Relaxed structures: R3m NiS(11-20) on P21/m HfS3(001)

7 cells of NiS(11-20) on 6 of HfS3(001), with [1-105] along [010]; the film is strained by −3.4% and −4.8% in the plane and +3.7% along its normal. The learned potential PET-MAD placed the film on the substrate, for up to three pairs of terminations. DFT then relaxed up to 6 Å on each side of the interface, with the rest of the substrate held and the rest of the film rigid, and the same atoms of each slab alone.

The interface (36 Hf, 63 Ni and 171 S atoms), relaxed in r2SCAN+rVV10:
270
Lattice="7.1818 0 0 0 15.2871 0 0 0 53.76" pbc="T T F"
S 0.893 1.917 6.716
S 4.484 1.917 6.716
S 0.899 4.937 6.706
S 4.49 4.937 6.706
S 0.893 7.013 6.716
S 4.484 7.013 6.716
S 0.899 10.032 6.706
S 4.49 10.032 6.706
S 0.893 12.108 6.716
S 4.484 12.108 6.716
S 0.899 15.128 6.706
S 4.49 15.128 6.706
Hf 2.691 0.877 8.265
Hf 6.282 0.877 8.265
Hf 2.691 5.973 8.265
Hf 6.282 5.973 8.265
Hf 2.691 11.069 8.265
Hf 6.282 11.069 8.265
S 2.692 3.425 9.166
S 6.283 3.425 9.166
S 2.692 8.521 9.166
S 6.283 8.521 9.166
S 2.692 13.617 9.166
S 6.283 13.617 9.166
S 0.897 0.874 10.113
S 4.488 0.874 10.113
S 0.897 5.97 10.113
S 4.488 5.97 10.113
S 0.897 11.066 10.113
S 4.488 11.066 10.113
Hf 0.898 3.424 11.011
Hf 4.489 3.424 11.011
Hf 0.898 8.519 11.011
Hf 4.489 8.519 11.011
Hf 0.898 13.615 11.011
Hf 4.489 13.615 11.011
S 2.693 2.38 12.556
S 6.284 2.38 12.556
S 2.693 4.452 12.571
S 6.284 4.452 12.571
S 2.693 7.475 12.556
S 6.284 7.475 12.556
S 2.693 9.548 12.571
S 6.284 9.548 12.571
S 2.693 12.571 12.556
S 6.284 12.571 12.556
S 2.693 14.644 12.571
S 6.284 14.644 12.571
S 0.898 1.025 15.614
S 4.489 1.025 15.614
S 0.898 3.098 15.629
S 4.489 3.098 15.629
S 0.898 6.12 15.614
S 4.489 6.12 15.614
S 0.898 8.193 15.629
S 4.489 8.193 15.629
S 0.898 11.216 15.614
S 4.489 11.216 15.614
S 0.898 13.289 15.629
S 4.489 13.289 15.629
Hf 2.693 2.054 17.174
Hf 6.284 2.054 17.174
Hf 2.693 7.149 17.174
Hf 6.284 7.149 17.174
Hf 2.693 12.245 17.174
Hf 6.284 12.245 17.174
S 2.693 4.603 18.076
S 6.284 4.603 18.076
S 2.693 9.698 18.076
S 6.284 9.698 18.076
S 2.693 14.794 18.076
S 6.284 14.794 18.076
S 0.898 2.053 19.028
S 4.489 2.053 19.028
S 0.898 7.149 19.028
S 4.489 7.149 19.028
S 0.898 12.245 19.028
S 4.489 12.245 19.028
Hf 0.898 4.602 19.929
Hf 4.489 4.602 19.929
Hf 0.898 9.698 19.929
Hf 4.489 9.698 19.929
Hf 0.898 14.793 19.929
Hf 4.489 14.793 19.929
S 2.693 0.535 21.49
S 6.284 0.535 21.49
S 2.693 3.558 21.474
S 6.284 3.558 21.474
S 2.693 5.631 21.49
S 6.284 5.631 21.49
S 2.693 8.654 21.474
S 6.284 8.654 21.474
S 2.693 10.727 21.49
S 6.284 10.727 21.49
S 2.693 13.75 21.474
S 6.284 13.75 21.474
S 0.898 2.203 24.532
S 4.489 2.203 24.532
S 0.898 4.276 24.548
S 4.489 4.276 24.548
S 0.898 7.299 24.532
S 4.489 7.299 24.532
S 0.898 9.372 24.548
S 4.489 9.372 24.548
S 0.898 12.395 24.532
S 4.489 12.395 24.532
S 0.898 14.468 24.548
S 4.489 14.468 24.548
Hf 2.693 3.232 26.093
Hf 6.284 3.232 26.093
Hf 2.693 8.328 26.093
Hf 6.284 8.328 26.093
Hf 2.693 13.424 26.093
Hf 6.284 13.424 26.093
S 2.687 0.693 27
S 6.276 0.686 27.001
S 2.693 5.773 27.006
S 6.286 5.781 27.005
S 2.694 10.883 26.985
S 6.278 10.877 26.981
S 0.894 8.326 27.945
S 4.492 8.326 27.948
S 0.894 13.431 27.945
S 4.487 13.428 27.948
S 0.899 3.232 27.956
S 4.484 3.231 27.956
Hf 0.895 10.891 28.832
Hf 4.484 10.88 28.844
Hf 0.883 0.69 28.855
Hf 4.482 0.689 28.859
Hf 0.895 5.774 28.867
Hf 4.494 5.773 28.863
S 2.665 14.902 30.342
S 2.691 1.692 30.447
S 6.284 1.736 30.418
S 6.275 4.726 30.411
S 2.707 6.84 30.356
S 2.658 9.821 30.35
S 6.279 9.852 30.374
S 6.294 11.93 30.362
S 2.686 4.764 30.479
S 6.295 6.806 30.451
S 2.707 11.896 30.45
S 6.261 14.942 30.451
S 4.13 8.772 33.154
S 3.224 0.043 33.489
S 1.783 7.43 33.486
S 6.029 10.933 33.473
S 1.077 13.326 33.617
S 5.025 2.921 33.808
S 0.267 4.78 33.804
Ni 2.139 3.848 34.191
Ni 3.711 6.949 34.239
Ni 3.154 13.246 34.296
Ni 7.091 2.524 34.42
Ni 5.867 8.976 34.356
Ni 2.377 9.328 34.384
Ni 0.715 11.295 34.415
Ni 5.088 14.916 34.366
Ni 3.634 1.643 34.932
Ni 1.581 0.047 34.982
Ni 5.532 4.716 34.96
Ni 0.491 6.683 35.057
S 3.468 5.118 35.312
Ni 4.796 11.13 35.256
Ni 6.884 13.502 35.292
S 6.702 0.545 35.395
S 2.642 11.346 35.386
S 5.563 7.021 35.476
S 0.569 9.085 35.521
S 1.728 2.391 35.569
S 4.826 13.269 35.677
S 4.095 1.182 37.1
S 6.029 3.496 37.121
S 0.938 5.636 37.098
S 5.063 10.043 37.148
S 0.01 12.218 37.132
S 2.001 14.377 37.114
S 2.957 7.835 37.19
Ni 6.25 1.276 37.492
Ni 1.074 3.407 37.48
Ni 3.117 5.639 37.495
Ni 5.159 7.811 37.514
Ni 0.082 9.995 37.514
Ni 2.166 12.165 37.508
Ni 4.189 14.3 37.534
S 2.929 3.819 38.738
Ni 2.685 0.469 38.773
S 0.884 1.631 38.79
Ni 4.707 2.634 38.776
Ni 6.766 4.835 38.769
S 4.971 6 38.757
Ni 1.625 7.011 38.802
S 7.024 8.188 38.766
Ni 3.684 9.209 38.802
S 1.909 10.377 38.764
Ni 5.765 11.397 38.798
S 3.967 12.538 38.815
Ni 0.636 13.579 38.796
S 6.029 14.743 38.766
Ni 6.228 1.23 40.07
Ni 1.098 3.413 40.07
Ni 3.15 5.597 40.07
Ni 5.202 7.781 40.07
Ni 0.072 9.965 40.07
Ni 2.124 12.149 40.07
Ni 4.176 14.333 40.07
S 4.07 1.287 40.431
S 6.122 3.471 40.431
S 0.992 5.654 40.431
S 3.044 7.838 40.431
S 5.096 10.022 40.431
S 7.148 12.206 40.431
S 2.018 14.39 40.431
S 6.634 0.192 42.02
S 1.504 2.376 42.02
S 3.556 4.559 42.02
S 5.608 6.743 42.02
S 0.478 8.927 42.02
S 2.53 11.111 42.02
S 4.582 13.295 42.02
Ni 1.623 0.155 42.39
Ni 3.675 2.339 42.39
Ni 5.727 4.523 42.39
Ni 0.597 6.707 42.39
Ni 2.649 8.891 42.39
Ni 4.701 11.075 42.39
Ni 6.753 13.259 42.39
S 3.46 0.568 43.659
Ni 0.083 1.517 43.67
S 5.512 2.752 43.659
Ni 2.135 3.701 43.67
S 0.383 4.936 43.659
Ni 4.187 5.885 43.67
S 2.434 7.12 43.659
Ni 6.239 8.069 43.67
S 4.486 9.304 43.659
Ni 1.109 10.253 43.67
S 6.538 11.487 43.659
Ni 3.161 12.437 43.67
S 1.408 13.671 43.659
Ni 5.213 14.621 43.67
Ni 1.672 0.138 45.024
Ni 3.724 2.322 45.024
Ni 5.776 4.506 45.024
Ni 0.646 6.69 45.024
Ni 2.698 8.874 45.024
Ni 4.75 11.057 45.024
Ni 6.802 13.241 45.024
S 6.532 0.114 45.373
S 1.403 2.298 45.373
S 3.455 4.481 45.373
S 5.506 6.665 45.373
S 0.377 8.849 45.373
S 2.429 11.033 45.373
S 4.481 13.217 45.373
Ni 6.548 2.052 46.419
Ni 1.419 4.236 46.419
Ni 3.47 6.42 46.419
Ni 5.522 8.604 46.419
Ni 0.393 10.788 46.419
Ni 2.445 12.972 46.419
Ni 4.496 15.156 46.419
S 4.532 1.858 47.076
S 6.584 4.042 47.076
S 1.454 6.225 47.076
S 3.506 8.409 47.076
S 5.558 10.593 47.076
S 0.428 12.777 47.076
S 2.48 14.961 47.076

The strained slab of R3m NiS(11-20) alone (63 Ni and 63 S atoms), relaxed in r2SCAN+rVV10:
126
Lattice="7.1818 0 0 0 15.2871 0 0 0 26.88" pbc="T T F"
S 0.01 4.375 6.561
S 4.07 8.766 6.623
S 6.153 10.949 6.576
S 3.077 15.266 6.573
S 4.82 2.47 6.948
S 0.701 13.377 6.949
S 1.731 6.899 6.981
Ni 6.142 8.915 7.401
Ni 2.966 13.24 7.444
Ni 5.122 0.283 7.457
Ni 7.063 2.36 7.453
Ni 2.056 4.68 7.454
Ni 3.922 6.729 7.498
Ni 1.04 11.214 7.462
Ni 3.256 1.494 8.213
Ni 5.635 4.08 8.187
Ni 0.184 5.869 8.221
Ni 2.531 8.534 8.203
Ni 4.52 10.4 8.161
Ni 6.336 12.392 8.228
Ni 1.53 14.975 8.187
S 1.689 2.858 8.533
S 4.761 13.758 8.537
S 6.862 0.637 8.644
S 5.759 7.171 8.579
S 0.669 9.446 8.604
S 2.789 11.518 8.639
S 3.776 4.992 8.663
S 3.977 1.266 10.272
S 6.07 3.467 10.276
S 0.909 5.63 10.275
S 2.972 7.864 10.286
S 5.051 9.981 10.27
S 7.049 12.199 10.286
S 1.976 14.369 10.265
Ni 6.217 1.292 10.645
Ni 1.093 3.455 10.638
Ni 5.188 7.817 10.643
Ni 2.117 12.188 10.639
Ni 4.178 14.379 10.637
Ni 3.144 5.674 10.65
Ni 0.076 10.028 10.66
Ni 2.643 0.482 11.916
S 0.871 1.666 11.912
Ni 4.684 2.675 11.899
S 2.916 3.855 11.89
Ni 6.753 4.859 11.918
S 4.972 6.033 11.921
Ni 1.606 7.042 11.909
S 7.02 8.218 11.899
Ni 3.677 9.232 11.914
S 1.895 10.402 11.922
Ni 5.713 11.404 11.919
S 3.945 12.587 11.906
Ni 0.591 13.596 11.896
S 5.997 14.771 11.894
Ni 6.209 1.261 13.203
Ni 1.079 3.445 13.203
Ni 3.131 5.629 13.203
Ni 5.183 7.813 13.203
Ni 0.053 9.997 13.203
Ni 2.105 12.181 13.203
Ni 4.157 14.364 13.203
S 4.051 1.318 13.564
S 6.103 3.502 13.564
S 0.973 5.686 13.564
S 3.025 7.87 13.564
S 5.077 10.054 13.564
S 7.129 12.238 13.564
S 1.999 14.421 13.564
S 6.615 0.223 15.153
S 1.485 2.407 15.153
S 3.537 4.591 15.153
S 5.589 6.775 15.153
S 0.459 8.959 15.153
S 2.511 11.143 15.153
S 4.563 13.326 15.153
Ni 1.604 0.187 15.523
Ni 3.656 2.371 15.523
Ni 5.708 4.555 15.523
Ni 0.578 6.738 15.523
Ni 2.63 8.922 15.523
Ni 4.682 11.106 15.523
Ni 6.734 13.29 15.523
S 3.442 0.6 16.792
Ni 0.064 1.549 16.802
S 5.493 2.783 16.792
Ni 2.116 3.733 16.802
S 0.364 4.967 16.792
Ni 4.168 5.917 16.802
S 2.416 7.151 16.792
Ni 6.22 8.101 16.802
S 4.467 9.335 16.792
Ni 1.09 10.284 16.802
S 6.519 11.519 16.792
Ni 3.142 12.468 16.802
S 1.39 13.703 16.792
Ni 5.194 14.652 16.802
Ni 1.653 0.17 18.157
Ni 3.705 2.353 18.157
Ni 5.757 4.537 18.157
Ni 0.627 6.721 18.157
Ni 2.679 8.905 18.157
Ni 4.731 11.089 18.157
Ni 6.783 13.273 18.157
S 6.514 0.145 18.506
S 1.384 2.329 18.506
S 3.436 4.513 18.506
S 5.488 6.697 18.506
S 0.358 8.881 18.506
S 2.41 11.065 18.506
S 4.462 13.248 18.506
Ni 6.529 2.084 19.552
Ni 1.4 4.268 19.552
Ni 3.452 6.452 19.552
Ni 5.503 8.635 19.552
Ni 0.374 10.819 19.552
Ni 2.426 13.003 19.552
Ni 4.478 15.187 19.552
S 4.513 1.889 20.209
S 6.565 4.073 20.209
S 1.435 6.257 20.209
S 3.487 8.441 20.209
S 5.539 10.625 20.209
S 0.409 12.809 20.209
S 2.461 14.992 20.209
